Relaxed structures from a DFT study of Bi on Al's site in GaAlAs2 (P-4m2)

They can include metastable forms and reference structures, such as a clean host or a free molecule. Learned potentials proposed many of the starting structures, and made any amorphous part.

A periodic cell (Al11As24BiGa12, charge +2), relaxed in r2SCAN:
48
Lattice="-4.0142 -8.0284 -5.6691 4.0142 -8.0284 5.6691 -8.0284 4.0142 5.6691" pbc="T T T"
Al -6.089 -6.032 -2.797
As -2.034 -12.044 -1.427
As -6.035 -8.039 -1.421
As -6.011 -4.009 -1.442
As -2.011 -8.201 -1.262
As -2.001 -3.849 -1.277
Ga -8.032 -4.092 -0.052
Ga -4.098 -8.024 0.064
Ga -4.084 -4.021 0.058
As -0.196 -14.053 1.259
As -7.823 -2 1.26
As -4.014 -10.05 1.432
As -0.013 -10.042 1.43
As -8.024 -6.03 1.427
As -4.016 -6.019 1.448
As -3.999 -1.991 1.42
As -0.016 -2.001 1.425
As 0.005 -6.024 1.458
Al -6.028 -10.034 2.822
Al -2.018 -10.025 2.836
Al -10.038 -6.069 2.798
Al -6.027 -6.014 2.84
Bi -10.031 -2.015 2.814
Al -2.008 -6.011 2.851
Al -5.955 -2.005 2.89
Al -2.011 -2.018 2.851
As -6.019 -12.04 4.219
As -6.024 -8.029 4.223
As -1.989 -8.026 4.234
As 1.98 -8.024 4.236
As -2.013 -4.013 4.25
As -6.009 0.015 4.246
As -6.006 -4.022 4.251
Ga -8.031 -7.956 5.603
Ga -4.016 -7.945 5.608
Ga -0.007 -8.019 5.676
Ga -7.947 -3.999 5.725
Ga -4.004 -4.003 5.676
Ga -0.017 -4.006 5.666
Ga -7.945 -0.02 5.728
Ga -4.016 -0.007 5.68
As -4.006 -6.01 7.088
As -0.013 -6.012 7.075
As -4.015 -2.006 7.09
Al -6.016 -5.971 8.461
Al -2.005 -6.023 8.496
Al -6 -2.004 8.509
Ga -4.016 -4.087 11.266

A periodic cell (Al11As24BiGa12), relaxed in r2SCAN:
48
Lattice="-4.0142 -8.0284 -5.6691 4.0142 -8.0284 5.6691 -8.0284 4.0142 5.6691" pbc="T T T"
Al -6.04 -6.044 -2.868
As -2.025 -12.062 -1.456
As -5.974 -4.042 -1.478
As -6.011 -8.021 -1.419
As -2.021 -8.307 -1.208
As -2.003 -3.737 -1.219
Ga -7.986 -4.066 -0.084
Ga -4.009 -12.042 -0.003
Ga -4.066 -8.065 0.079
Ga 0.041 -8.065 0.058
Ga -4.056 -3.971 0.057
Ga 0.05 -3.949 0.07
As -0.178 -14.063 1.234
As -7.728 -2.004 1.167
As 0.015 -10.084 1.445
As -8.015 -6.019 1.408
As -3.998 -6.011 1.423
As 0.038 -6.006 1.396
As -4.037 -10.073 1.47
As -3.976 -1.973 1.466
As 0.042 -1.947 1.468
Al -6.047 -10.055 2.846
Al -2.001 -10.034 2.835
Al -10.004 -6.053 2.837
Al -6.011 -6.016 2.82
Al -1.963 -5.986 2.796
Al -5.974 -1.987 2.849
Bi -9.974 -2.011 2.862
Al -1.966 -1.997 2.856
As -6.024 -12.07 4.227
As -6.023 -8.026 4.216
As -1.96 -7.989 4.18
As 1.993 -8.021 4.203
As -6.03 -4.014 4.233
As -1.998 -4.01 4.239
As -6.037 0.025 4.244
Ga -8.047 -7.999 5.606
Ga -3.97 -7.978 5.569
Ga -4.014 -4.016 5.65
Ga 0.011 -8.035 5.657
Ga -4.016 0.005 5.652
As -4.028 -6.03 7.063
As -0.023 -6.029 7.072
As -4.008 -2.007 7.065
Al -6.018 -5.995 8.49
Al -2.024 -6.026 8.471
Al -5.999 -2.008 8.493
Ga -4.034 -4.06 11.267

A periodic cell (Al11As24BiGa12, charge +1, atomic moments summing to 0.5 μB), relaxed in r2SCAN:
48
Lattice="-4.0142 -8.0284 -5.6691 4.0142 -8.0284 5.6691 -8.0284 4.0142 5.6691" pbc="T T T"
Al -6.077 -6.032 -2.831
As -5.997 -4.02 -1.456
As -2.034 -12.035 -1.444
As -6.027 -8.024 -1.419
As -2.01 -8.23 -1.242
As -2.003 -3.769 -1.233
Ga -8.012 -4.076 -0.062
Ga -4.079 -8.039 0.065
Ga -4.075 -3.991 0.063
As -0.212 -14.054 1.239
As -7.785 -2.003 1.232
As -4.029 -10.056 1.447
As -0.004 -10.059 1.437
As -8.018 -6.022 1.421
As -4.01 -6.012 1.436
As 0.018 -6.008 1.431
As -3.994 -1.976 1.446
As 0.012 -1.964 1.45
Al -6.037 -10.041 2.836
Al -2.014 -10.026 2.835
Al -10.022 -6.042 2.818
Al -6.018 -6.013 2.836
Al -1.99 -5.994 2.826
Bi -10.02 -1.986 2.835
Al -5.967 -1.99 2.879
Al -1.992 -2 2.852
As -6.025 -12.05 4.228
As -6.026 -8.026 4.225
As -1.982 -8.005 4.209
As 1.979 -8.01 4.22
As -6.018 -4.015 4.246
As -2.01 -4.004 4.243
As -6.025 0.025 4.252
Ga -8.046 -7.974 5.604
Ga -3.997 -7.966 5.596
Ga -0.005 -8.021 5.668
Ga -7.967 -4.018 5.729
Ga -4.01 -4.009 5.667
Ga -0.011 -4.006 5.665
Ga -7.962 0.031 5.741
Ga -4.017 0.001 5.672
As -4.025 -6.02 7.079
As -0.031 -6.015 7.076
As -4.014 -2.005 7.081
Al -6.025 -5.971 8.479
Al -2.024 -6.02 8.489
Al -6.003 -1.991 8.504
Ga -4.032 -4.067 11.266

A periodic cell (Al23As48BiGa24, charge +2), relaxed in r2SCAN:
96
Lattice="8.0284 0 -11.3381 4.0142 12.0426 -5.6691 8.0284 4.0142 11.3381" pbc="T T T"
As 10.032 8.028 -12.772
As 10.023 12.028 -12.76
As 14.056 11.847 -12.611
Ga 12.03 8.036 -11.358
Ga 11.965 12.034 -11.281
As 7.832 2.003 -10.072
As 8.018 6.035 -9.924
As 12.057 6.034 -9.922
As 8.027 10.033 -9.922
As 12.046 10.013 -9.904
As 16.058 14.046 -9.903
Al 10.037 6.093 -8.556
Bi 10.031 2.009 -8.508
Al 10.029 10.028 -8.515
Al 14.055 10.038 -8.493
Al 14.053 14.047 -8.486
As 6.007 4.022 -7.088
As 6.018 8.026 -7.101
As 10.042 8.039 -7.08
As 14.057 8.028 -7.095
As 6.028 12.039 -7.114
As 10.06 12.037 -7.112
As 14.051 12.043 -7.088
As 10.042 4.207 -6.941
Ga 8.019 8.021 -5.69
Ga 12.062 8.034 -5.674
Ga 8.041 11.959 -5.734
Ga 12.052 12.033 -5.668
Ga 16.06 12.037 -5.675
Ga 7.95 4.016 -5.61
Ga 12.13 4.024 -5.604
As 4.012 2.003 -4.256
As 4.012 6.017 -4.251
As 4.005 10.014 -4.255
As 8.042 10.019 -4.251
As 12.046 10.032 -4.251
As 16.054 10.036 -4.256
As 12.071 14.048 -4.265
As 16.055 14.043 -4.258
As 8.029 2.004 -4.227
As 8.033 6.039 -4.237
As 12.049 6.046 -4.228
Al 6.022 9.958 -2.885
Al 18.058 10.046 -2.854
Al 6.003 2.006 -2.84
Al 6.015 6.025 -2.846
Al 10.04 6.018 -2.822
Al 14.069 6.024 -2.836
Al 10.05 10.026 -2.837
Al 14.053 10.045 -2.847
Al 10.122 14.048 -2.793
Al 14.064 14.05 -2.831
Al 18.052 14.041 -2.845
As 2.011 4.016 -1.446
As 6.048 4.018 -1.44
As 10.036 4.012 -1.419
As 14.033 4.009 -1.439
As 6.024 8.011 -1.41
As 10.039 8.028 -1.424
As 14.031 8.036 -1.438
As 10.053 12.031 -1.422
As 14.054 12.043 -1.428
Ga 4.025 4.095 -0.067
Ga 16.054 8.107 -0.065
Ga 8.037 4.022 0.004
Ga 12.039 4.005 0.001
Ga 8.041 8.019 -0.002
Ga 12.037 8.038 0.001
Ga 12.065 12.04 0.005
Ga 16.055 12.057 -0.016
Ga 16.039 16.051 0.002
Ga 8.116 12.024 0.064
As 4.213 2.007 1.27
As 8.032 6.022 1.421
As 12.025 6.021 1.405
As 8.036 10.006 1.441
As 12.043 10.036 1.42
As 12.044 14.045 1.416
Al 6.034 6.03 2.833
Al 10.031 6.021 2.838
Al 10.049 10.029 2.845
Al 14.041 10.038 2.829
Al 10.049 14.036 2.834
Al 14.049 14.037 2.818
Al 13.973 6.019 2.879
As 6.038 4.023 4.246
As 10.035 4.014 4.243
As 10.03 8.024 4.247
As 10.036 12.038 4.245
Ga 12.041 15.971 5.604
Ga 8.047 4.011 5.677
Ga 8.029 8.03 5.668
Ga 12.022 8.028 5.673
Ga 12.04 12.021 5.653
As 8.032 6.022 7.082
Al 10.036 6.02 8.483

A periodic cell (Al23As48BiGa24), relaxed in r2SCAN:
96
Lattice="8.0284 0 -11.3381 4.0142 12.0426 -5.6691 8.0284 4.0142 11.3381" pbc="T T T"
Al 10.055 10.039 -14.16
As 10.036 8.029 -12.753
As 10.039 12.048 -12.748
As 14.055 11.764 -12.554
Ga 8.027 8.033 -11.332
Ga 12.041 8.025 -11.33
Ga 8.027 12.04 -11.331
Ga 12.009 12.004 -11.274
As 7.755 2.01 -10.104
As 8.035 6.029 -9.904
As 12.035 6.018 -9.911
As 8.026 10.036 -9.909
As 12.031 9.999 -9.876
As 16.045 14.041 -9.919
Bi 10.045 2.005 -8.502
Al 6.027 6.024 -8.494
Al 10.037 6.096 -8.491
Al 6.019 10.035 -8.5
Al 10.033 10.036 -8.498
Al 14.053 10.033 -8.482
As 6.027 4.018 -7.077
As 6.025 8.031 -7.083
As 14.052 8.025 -7.075
As 10.035 8.074 -7.067
As 6.023 12.046 -7.092
As 10.067 12.039 -7.124
As 14.062 12.049 -7.084
As 10.045 4.284 -6.889
Ga 4.02 4.011 -5.654
Ga 4.017 8.03 -5.662
Ga 8.029 8.043 -5.66
Ga 12.047 8.04 -5.653
Ga 8.066 12.012 -5.723
Ga 16.069 12.045 -5.661
Ga 12.049 12.052 -5.674
Ga 7.997 4.06 -5.605
Ga 12.087 4.057 -5.595
As 12.028 10.056 -4.25
As 4.027 2.005 -4.239
As 8.034 2.011 -4.248
As 4.018 6.023 -4.242
As 8.019 6.067 -4.209
As 12.069 6.062 -4.193
As 4.026 10.037 -4.24
As 16.054 10.042 -4.239
As 8.03 10.05 -4.24
As 12.109 14.051 -4.242
As 16.091 14.054 -4.242
Al 14.032 10.066 -2.852
Al 2.018 2.012 -2.833
Al 6.032 2.01 -2.836
Al 10.035 2.012 -2.825
Al 2.009 6.027 -2.835
Al 6.022 6.027 -2.827
Al 10.039 6.031 -2.815
Al 14.072 6.043 -2.805
Al 6.028 9.965 -2.827
Al 10.033 10.043 -2.826
Al 10.12 14.057 -2.826
Al 14.096 14.056 -2.826
As 6.057 4.026 -1.452
As 14.025 3.994 -1.454
As 2.009 4.022 -1.421
As 10.038 4.019 -1.413
As 6.021 7.991 -1.398
As 10.033 8.039 -1.41
As 14.028 8.074 -1.441
As 10.036 12.048 -1.414
As 14.052 12.052 -1.415
Ga 4.054 4.056 -0.055
Ga 8.035 4.016 0.009
Ga 12.045 4.018 0.006
Ga 8.031 8.024 0.017
Ga 12.039 8.038 0.008
Ga 16.028 8.08 -0.041
Ga 12.044 12.042 0.007
Ga 8.07 11.993 0.066
As 4.302 2.013 1.231
As 8.005 6.018 1.433
As 11.987 6.026 1.426
As 12.051 10.038 1.434
As 12.042 14.049 1.426
As 8.057 9.998 1.482
Al 6.006 6.023 2.846
Al 10.001 6.02 2.845
Al 13.976 6.027 2.843
Al 10.023 14.034 2.818
Al 10.062 10.018 2.871
As 6.022 4.019 4.262
As 10.037 4.017 4.257
As 10.041 8.015 4.272
As 10.043 12.044 4.252
Ga 12.011 16.017 5.62
Ga 8.031 4.017 5.68
Ga 8.03 8.03 5.685
As 8.037 6.024 7.105

A periodic cell (Al23As48BiGa24, charge +1, atomic moments summing to 0.5 μB), relaxed in r2SCAN:
96
Lattice="8.0284 0 -11.3381 4.0142 12.0426 -5.6691 8.0284 4.0142 11.3381" pbc="T T T"
Al 10.037 10.033 -14.176
As 10.03 8.031 -12.764
As 10.03 12.038 -12.759
As 14.055 11.804 -12.586
Ga 12.033 8.031 -11.348
Ga 11.985 12.019 -11.284
As 7.788 2.008 -10.093
As 8.026 6.031 -9.917
As 12.044 6.027 -9.919
As 8.027 10.036 -9.92
As 12.037 10.007 -9.895
As 16.051 14.044 -9.913
Bi 10.036 2.01 -8.506
Al 10.036 6.098 -8.526
Al 10.03 10.034 -8.509
Al 14.053 10.036 -8.492
As 6.017 4.022 -7.088
As 6.019 8.03 -7.095
As 14.052 8.028 -7.089
As 10.037 8.06 -7.075
As 6.022 12.042 -7.108
As 10.061 12.04 -7.122
As 14.054 12.047 -7.091
As 10.04 4.255 -6.913
Ga 8.021 8.036 -5.679
Ga 12.053 8.037 -5.665
Ga 8.05 11.988 -5.734
Ga 12.047 12.044 -5.676
Ga 16.061 12.042 -5.672
Ga 7.97 4.042 -5.609
Ga 12.107 4.04 -5.602
As 4.017 2.005 -4.252
As 4.013 6.021 -4.252
As 4.014 10.027 -4.251
As 12.035 10.045 -4.254
As 16.055 10.04 -4.251
As 12.088 14.051 -4.257
As 16.071 14.05 -4.255
As 8.029 2.008 -4.242
As 8.023 6.057 -4.226
As 12.059 6.053 -4.213
As 8.035 10.038 -4.25
Al 6.023 9.962 -2.86
Al 14.042 10.058 -2.854
Al 6.016 2.01 -2.842
Al 10.034 2.01 -2.826
Al 6.016 6.026 -2.841
Al 10.038 6.026 -2.823
Al 14.07 6.035 -2.823
Al 10.039 10.035 -2.835
Al 18.062 10.045 -2.847
Al 10.12 14.053 -2.811
Al 14.079 14.054 -2.833
As 14.028 4.002 -1.451
As 2.009 4.02 -1.437
As 6.049 4.023 -1.45
As 10.034 4.017 -1.421
As 6.02 8 -1.408
As 10.034 8.034 -1.42
As 14.027 8.058 -1.444
As 10.044 12.04 -1.419
As 14.051 12.048 -1.425
Ga 4.038 4.075 -0.063
Ga 16.039 8.093 -0.058
Ga 8.033 4.021 0.003
Ga 12.039 4.013 -0.003
Ga 8.033 8.024 0.004
Ga 12.036 8.039 0.001
Ga 12.054 12.043 0.003
Ga 16.051 12.051 -0.007
Ga 8.092 12.011 0.063
As 4.26 2.009 1.245
As 8.017 6.022 1.423
As 12.001 6.023 1.411
As 12.045 10.038 1.423
As 12.042 14.049 1.418
As 8.047 10.004 1.459
Al 6.019 6.027 2.836
Al 10.013 6.021 2.84
Al 14.047 10.04 2.832
Al 10.035 14.035 2.823
Al 14.049 14.043 2.824
Al 13.97 6.023 2.856
Al 10.055 10.024 2.857
As 10.034 4.015 4.247
As 10.037 12.041 4.246
As 6.028 4.021 4.251
As 10.033 8.021 4.259
Ga 12.023 15.995 5.609
Ga 8.037 4.016 5.675
Ga 12.032 4.012 5.67
Ga 8.026 8.031 5.674
Ga 12.035 8.027 5.673
Ga 12.04 12.034 5.661
As 8.033 6.023 7.091
Al 10.039 6.024 8.491

A periodic cell (Al11As24BiGa12, charge +2), relaxed in HSE06:
48
Lattice="-4.0142 -8.0284 -5.6691 4.0142 -8.0284 5.6691 -8.0284 4.0142 5.6691" pbc="T T T"
Al -6.084 -6.032 -2.802
As -2.033 -12.047 -1.43
As -6.032 -8.036 -1.422
As -6.008 -4.013 -1.443
As -2.007 -8.179 -1.285
As -2.003 -3.868 -1.294
Ga -8.033 -4.083 -0.055
Ga -4.092 -8.023 0.059
Ga -4.081 -4.021 0.059
As -0.17 -14.052 1.273
As -7.855 -2.003 1.286
As -4.017 -10.045 1.429
As -0.008 -10.046 1.432
As -8.022 -6.023 1.421
As -4.015 -6.021 1.445
As 0.005 -6.018 1.447
As -4 -1.992 1.422
As -0.008 -2.002 1.432
Al -6.028 -10.035 2.825
Al -2.019 -10.026 2.835
Al -10.031 -6.07 2.8
Al -6.026 -6.013 2.84
Al -2.004 -6.009 2.847
Bi -10.038 -2.011 2.821
Al -5.958 -2.003 2.887
Al -2.009 -2.017 2.85
As -6.024 -12.044 4.222
As -6.023 -8.029 4.226
As -1.994 -8.025 4.231
As 1.986 -8.023 4.238
As -2.009 -4.012 4.25
As -6.011 0.013 4.246
As -6.014 -4.019 4.251
Ga -8.032 -7.956 5.604
Ga -4.015 -7.952 5.613
Ga -8.03 3.94 5.606
Ga -0.008 -8.02 5.673
Ga -7.952 -4.002 5.728
Ga -4.005 -4.001 5.674
Ga -0.015 -4.01 5.673
Ga -7.949 -0.012 5.724
Ga -4.015 -0.008 5.682
As -4.011 -6.012 7.086
As -0.013 -6.019 7.079
As -4.015 -2.007 7.092
Al -6.016 -5.971 8.465
Al -2.009 -6.024 8.494
Al -6.005 -2.005 8.506

A periodic cell (Al11As24BiGa12, charge +1, net moment 1 μB), relaxed in HSE06:
48
Lattice="-4.0142 -8.0284 -5.6691 4.0142 -8.0284 5.6691 -8.0284 4.0142 5.6691" pbc="T T T"
Al -6.074 -6.031 -2.834
As -5.995 -4.021 -1.456
As -2.035 -12.043 -1.444
As -6.025 -8.022 -1.419
As -2.006 -8.222 -1.255
As -2.004 -3.787 -1.249
Ga -8.012 -4.069 -0.063
Ga -8.029 -8.027 0.006
Ga -4.074 -8.037 0.062
Ga -4.07 -3.99 0.062
As -0.201 -14.049 1.245
As -7.802 -2.005 1.245
As -4.03 -10.051 1.445
As 0 -10.059 1.439
As -8.02 -6.015 1.419
As -4.01 -6.012 1.434
As 0.013 -6.005 1.425
As -3.993 -1.973 1.444
As 0.014 -1.968 1.451
Al -6.036 -10.04 2.836
Al -2.015 -10.026 2.833
Al -10.021 -6.048 2.821
Al -6.019 -6.012 2.835
Al -1.991 -5.996 2.827
Bi -10.026 -1.992 2.833
Al -5.966 -1.991 2.873
Al -1.992 -2.001 2.853
As -6.028 -12.049 4.23
As -6.025 -8.025 4.227
As -1.987 -8.006 4.21
As 1.985 -8.011 4.222
As -6.022 -4.012 4.246
As -2.008 -4.006 4.246
As -6.023 0.021 4.251
Ga -8.047 -7.972 5.605
Ga -3.997 -7.968 5.603
Ga -0.006 -8.018 5.666
Ga -7.97 -4.019 5.731
Ga -4.012 -4.005 5.667
Ga -0.01 -4.008 5.671
Ga -7.966 0.033 5.734
As -4.023 -6.017 7.079
As -0.031 -6.018 7.079
As -4.015 -2.004 7.086
Al -6.023 -5.971 8.481
Al -2.024 -6.02 8.49
Al -6.01 -1.997 8.501
Ga -4.031 -4.066 11.275

A periodic cell (Al11As24BiGa12), relaxed in HSE06:
48
Lattice="-4.0142 -8.0284 -5.6691 4.0142 -8.0284 5.6691 -8.0284 4.0142 5.6691" pbc="T T T"
Al -6.04 -6.044 -2.867
As -2.023 -12.062 -1.459
As -5.974 -4.044 -1.474
As -6.015 -8.022 -1.418
As -2.011 -8.291 -1.222
As -2.002 -3.749 -1.231
Ga -7.988 -4.06 -0.08
Ga -4.058 -8.063 0.069
Ga 0.041 -8.065 0.059
Ga -4.049 -3.973 0.056
As -0.179 -14.061 1.237
As -7.748 -2.007 1.189
As 0.019 -10.082 1.445
As -8.014 -6.012 1.411
As -3.999 -6.014 1.421
As 0.029 -6.003 1.394
As -4.036 -10.069 1.463
As -3.977 -1.97 1.46
As 0.043 -1.956 1.464
Al -6.04 -10.055 2.843
Al -2.001 -10.038 2.831
Al -10.007 -6.051 2.839
Al -6.009 -6.017 2.823
Al -1.967 -5.99 2.799
Bi -9.972 -2.009 2.845
Al -5.972 -1.987 2.845
Al -1.967 -1.997 2.851
As -6.026 -12.066 4.228
As -6.02 -8.028 4.22
As -1.966 -7.995 4.181
As 1.998 -8.019 4.204
As -6.031 -4.013 4.233
As -1.997 -4.008 4.238
As -6.03 0.02 4.243
Ga -8.048 -7.999 5.608
Ga -3.972 -7.986 5.579
Ga 0.009 -8.028 5.655
Ga -4.015 -4.013 5.652
Ga 0.006 -4.017 5.667
Ga -4.015 0.005 5.662
Ga -7.98 0.063 5.73
As -4.024 -6.03 7.062
As -0.025 -6.029 7.077
As -4.01 -2.009 7.072
Al -6.016 -5.994 8.493
Al -2.025 -6.026 8.475
Al -6.007 -2.008 8.491
Ga -4.032 -4.059 11.276

A periodic cell (Al11As24BiGa12, charge +2), relaxed in DD-RSH-CAM:
48
Lattice="-4.0142 -8.0284 -5.6691 4.0142 -8.0284 5.6691 -8.0284 4.0142 5.6691" pbc="T T T"
Al -6.087 -6.032 -2.801
As -2.032 -12.047 -1.434
As -6.03 -8.036 -1.428
As -6.009 -4.012 -1.449
As -2.009 -8.184 -1.286
As -2.001 -3.863 -1.295
Ga -8.032 -4.086 -0.054
Ga -4.093 -8.024 0.062
Ga -4.083 -4.02 0.058
As -0.176 -14.054 1.278
As -7.849 -2.001 1.284
As -4.016 -10.048 1.437
As -0.009 -10.044 1.435
As -8.022 -6.024 1.43
As -4.014 -6.019 1.449
As -4 -1.994 1.429
As -0.009 -2 1.435
As 0.004 -6.02 1.456
Al -6.029 -10.035 2.824
Al -2.017 -10.025 2.835
Al -10.033 -6.071 2.8
Al -6.024 -6.014 2.841
Al -2.006 -6.01 2.849
Bi -10.035 -2.012 2.82
Al -5.96 -2.004 2.888
Al -2.007 -2.017 2.85
As -6.021 -12.042 4.217
As -6.024 -8.03 4.219
As -1.991 -8.025 4.227
As 1.983 -8.023 4.232
As -6.012 -4.019 4.246
As -2.012 -4.013 4.244
As -6.013 0.014 4.239
Ga -8.031 -7.957 5.605
Ga -4.016 -7.948 5.61
Ga -0.008 -8.022 5.674
Ga -7.951 -4 5.728
Ga -4.005 -4.004 5.676
Ga -0.016 -4.008 5.67
Ga -7.948 -0.014 5.727
Ga -4.015 -0.005 5.68
As -4.011 -6.014 7.095
As -0.013 -6.017 7.081
As -4.015 -2.005 7.094
Al -6.018 -5.971 8.465
Al -2.007 -6.023 8.494
Al -6.003 -2.005 8.507
Ga -4.016 -4.089 11.272

A periodic cell (Al11As24BiGa12, charge +1, net moment 1 μB), relaxed in DD-RSH-CAM:
48
Lattice="-4.0142 -8.0284 -5.6691 4.0142 -8.0284 5.6691 -8.0284 4.0142 5.6691" pbc="T T T"
Al -6.075 -6.032 -2.832
As -2.037 -12.036 -1.452
As -5.995 -4.02 -1.463
As -6.03 -8.024 -1.427
As -2.008 -8.231 -1.249
As -2.005 -3.77 -1.241
Ga -8.013 -4.073 -0.064
Ga -4.08 -8.036 0.063
Ga -4.075 -3.993 0.067
As -0.212 -14.051 1.243
As -7.785 -2.005 1.242
As -0.004 -10.06 1.447
As -8.018 -6.019 1.425
As -4.01 -6.014 1.446
As 0.018 -6.005 1.435
As -4.029 -10.053 1.451
As -3.994 -1.973 1.45
As 0.012 -1.966 1.46
Al -6.036 -10.04 2.835
Al -2.016 -10.026 2.835
Al -10.02 -6.042 2.818
Al -6.02 -6.014 2.835
Al -1.988 -5.994 2.825
Bi -10.022 -1.986 2.834
Al -5.965 -1.99 2.879
Al -1.994 -2.001 2.852
As -6.028 -12.05 4.219
As -6.024 -8.027 4.219
As -1.984 -8.005 4.201
As 1.981 -8.011 4.213
As -6.021 -4.015 4.238
As -2.008 -4.005 4.237
As -6.022 0.024 4.245
Ga -8.047 -7.971 5.601
Ga -3.997 -7.968 5.6
Ga -0.006 -8.018 5.666
Ga -7.966 -4.02 5.732
Ga -4.011 -4.006 5.664
Ga -0.011 -4.009 5.669
Ga -7.962 0.034 5.738
Ga -4.016 -0.001 5.676
As -4.025 -6.017 7.083
As -0.031 -6.017 7.086
As -4.014 -2.008 7.091
Al -6.024 -5.971 8.478
Al -2.026 -6.021 8.489
Al -6.005 -1.992 8.503
Ga -4.032 -4.069 11.27

A periodic cell (Al11As24BiGa12), relaxed in DD-RSH-CAM:
48
Lattice="-4.0142 -8.0284 -5.6691 4.0142 -8.0284 5.6691 -8.0284 4.0142 5.6691" pbc="T T T"
Al -6.038 -6.044 -2.868
As -2.027 -12.063 -1.464
As -5.972 -4.043 -1.484
As -6.014 -8.021 -1.428
As -2.018 -8.307 -1.215
As -2.006 -3.737 -1.227
Ga -7.987 -4.063 -0.086
Ga -4.009 -12.045 0.001
Ga -4.067 -8.062 0.077
Ga 0.041 -8.068 0.061
Ga -4.055 -3.973 0.061
As -0.178 -14.06 1.238
As -7.728 -2.005 1.178
As -8.015 -6.016 1.412
As -3.998 -6.013 1.433
As 0.038 -6.003 1.4
As -4.037 -10.07 1.474
As 0.015 -10.086 1.455
As -3.976 -1.97 1.47
As 0.042 -1.949 1.478
Al -6.045 -10.055 2.845
Al -2.003 -10.035 2.834
Al -10.003 -6.053 2.837
Al -6.012 -6.017 2.819
Al -1.961 -5.986 2.795
Al -5.972 -1.987 2.849
Bi -9.975 -2.011 2.862
Al -1.968 -1.998 2.856
As -6.026 -12.07 4.218
As -6.021 -8.026 4.21
As -1.962 -7.989 4.172
As 1.995 -8.022 4.196
As -6.032 -4.015 4.225
As -1.995 -4.01 4.232
As -6.034 0.024 4.237
Ga -8.048 -7.996 5.603
Ga -3.97 -7.981 5.572
Ga -4.015 -4.013 5.648
Ga 0.01 -8.032 5.655
Ga -4.015 0.003 5.656
Ga -7.979 0.068 5.737
As -4.027 -6.027 7.067
As -0.023 -6.031 7.082
As -4.008 -2.009 7.075
Al -6.017 -5.995 8.49
Al -2.026 -6.027 8.471
Al -6.001 -2.009 8.493
Ga -4.033 -4.062 11.27
